Relaxed point defects in Y3HfGa12 (P4/mmm)

Each is one defect in a periodic cell, named by the atoms that it adds and removes. Nearby atoms may have rearranged, and its site needn't be the most stable one. Unless it was free, the lattice is the bulk crystal's, which may come from another functional.

One Y vacancy (Ga60Hf5Y14), relaxed in r2SCAN:
79
Lattice="-4.1999 -8.3998 0 -8.3998 4.1999 0 4.1999 -20.9995 -16.8031" pbc="T T T"
Ga -2.088 -27.296 -16.79
Y -4.202 -25.21 -16.776
Y 0.011 -25.202 -16.773
Ga -6.301 -23.109 -16.798
Ga -2.099 -23.098 -16.799
Ga 2.099 -23.089 -16.797
Y -4.21 -20.994 -16.774
Y 0.006 -20.986 -16.772
Ga -2.108 -18.898 -16.794
Ga -2.091 -25.215 -14.64
Ga -4.208 -23.112 -14.644
Ga 0.014 -23.088 -14.643
Ga -6.302 -21.007 -14.63
Ga -2.111 -20.998 -14.64
Ga -0.005 -18.896 -14.629
Ga 2.222 -20.991 -14.538
Ga -4.204 -18.777 -14.54
Ga -2.219 -16.81 -14.543
Ga -4.196 -14.824 -14.54
Ga -2.101 -23.102 -12.56
Ga -6.158 -14.841 -12.558
Y -4.219 -21.029 -12.488
Y -0.028 -20.984 -12.492
Ga -2.245 -18.762 -12.546
Ga -6.152 -18.746 -12.549
Y 0.026 -16.816 -12.488
Ga -2.251 -14.861 -12.545
Y -4.181 -12.571 -12.492
Ga -4.206 -18.784 -10.513
Ga -6.183 -16.792 -10.514
Ga -2.22 -16.82 -10.521
Ga -4.185 -14.818 -10.515
Ga -2.117 -21.006 -10.381
Ga -8.397 -14.706 -10.392
Ga 0.005 -14.724 -10.376
Ga -6.28 -12.599 -10.38
Ga -2.098 -12.604 -10.393
Ga -4.194 -10.481 -10.373
Ga -2.125 -18.901 -8.435
Hf -4.199 -16.792 -8.41
Ga -6.285 -14.701 -8.427
Ga -2.099 -14.719 -8.431
Hf -8.421 -12.619 -8.425
Hf -4.18 -12.621 -8.424
Hf -0.019 -12.586 -8.426
Ga -6.298 -10.501 -8.412
Ga -2.098 -10.479 -8.432
Hf -4.186 -8.377 -8.417
Ga -4.199 -14.692 -6.438
Ga -6.3 -12.587 -6.443
Ga -2.1 -12.587 -6.426
Ga -8.39 -10.497 -6.444
Ga -4.214 -10.495 -6.446
Ga -0.012 -10.503 -6.444
Ga -6.301 -8.396 -6.441
Ga -2.106 -8.39 -6.434
Ga -4.205 -6.298 -6.43
Ga -6.296 -4.206 -6.436
Y -4.2 -12.599 -4.307
Ga -6.3 -10.499 -4.25
Y -8.395 -8.4 -4.305
Y -4.198 -8.402 -4.295
Y -8.397 -4.199 -4.318
Y -4.2 -4.196 -4.308
Ga -2.097 -10.503 -4.225
Ga -6.295 -6.297 -4.234
Ga -2.099 -6.295 -4.234
Ga -6.297 -2.096 -4.211
Ga -4.206 -10.512 -2.136
Ga -6.309 -8.394 -2.135
Ga -8.403 -6.297 -2.135
Ga -4.191 -6.285 -2.134
Ga -10.483 -4.193 -2.136
Ga -6.296 -4.19 -2.126
Ga -2.098 -4.2 -2.134
Ga -8.385 -2.103 -2.129
Ga -4.214 -2.099 -2.126
Ga -6.301 -0.013 -2.124
Y -4.2 -8.4 -0.02

One interstitial N atom (Ga60Hf5NY15), relaxed in r2SCAN with the lattice free:
81
Lattice="8.4637 -4.2055 0 4.2374 8.4224 0 0 0 16.7974" pbc="T T T"
Ga 8.5 -2.1 2.149
Ga 2.129 -0.002 2.137
Ga 6.373 0.016 2.134
Ga 4.235 2.101 2.133
Ga 8.498 2.096 2.144
Ga 2.128 4.215 2.138
Ga 6.375 4.212 2.124
Ga 10.608 4.194 2.136
Ga 4.252 6.332 2.145
Ga 8.452 6.313 2.127
Ga 6.324 -2.105 4.082
Ga 2.154 2.102 4.204
Ga 6.373 2.104 4.183
Ga 10.596 2.104 4.233
Ga 6.353 6.325 4.192
Y 8.461 -4.185 4.336
Y 4.255 -0.01 4.287
Y 8.471 -0.014 4.341
Y 4.258 4.209 4.265
Y 8.482 4.216 4.297
Ga 8.188 -2.102 6.427
Ga 2.124 -0.026 6.368
Ga 4.278 2.104 6.36
Ga 8.459 2.127 6.393
Ga 6.325 4.187 6.369
Ga 2.168 4.284 6.387
Ga 4.213 6.287 6.404
Ga 8.349 6.312 6.41
Ga 6.327 -0.06 6.478
Ga 10.547 4.251 6.481
Ga 6.032 -2.137 8.391
N 8.87 -2.075 8.391
Hf 0.092 -0.031 8.391
Hf 4.12 0.027 8.391
Hf 8.57 0.069 8.391
Ga 6.318 2.036 8.391
Ga 2.349 2.147 8.391
Ga 10.595 2.19 8.391
Hf 8.3 4.143 8.391
Hf 4.264 4.194 8.391
Ga 6.305 6.275 8.391
Ga 6.327 -0.06 10.304
Ga 10.547 4.251 10.301
Ga 8.188 -2.102 10.356
Ga 2.124 -0.026 10.414
Ga 4.278 2.104 10.422
Ga 8.459 2.127 10.389
Ga 6.325 4.187 10.414
Ga 2.168 4.284 10.395
Ga 4.213 6.287 10.378
Ga 8.349 6.312 10.372
Y 8.461 -4.185 12.446
Y 8.471 -0.014 12.441
Y 4.255 -0.01 12.495
Ga 10.596 2.104 12.549
Y 4.258 4.209 12.517
Y 8.482 4.216 12.485
Ga 2.154 2.102 12.578
Ga 6.373 2.104 12.599
Ga 6.353 6.325 12.59
Ga 6.324 -2.105 12.7
Ga 8.5 -2.1 14.633
Ga 2.129 -0.002 14.645
Ga 6.373 0.016 14.648
Ga 4.235 2.101 14.649
Ga 8.498 2.096 14.638
Ga 2.128 4.215 14.644
Ga 10.608 4.194 14.646
Ga 4.252 6.332 14.637
Ga 6.375 4.212 14.659
Ga 8.452 6.313 14.655
Ga 6.361 -2.103 16.79
Y 0.019 0.008 16.79
Y 4.256 0.001 16.79
Y 8.487 -0.004 16.79
Ga 2.151 2.104 16.79
Ga 6.371 2.113 16.79
Ga 10.608 2.103 16.79
Y 4.255 4.211 16.79
Y 8.494 4.208 16.79
Ga 6.365 6.319 16.79
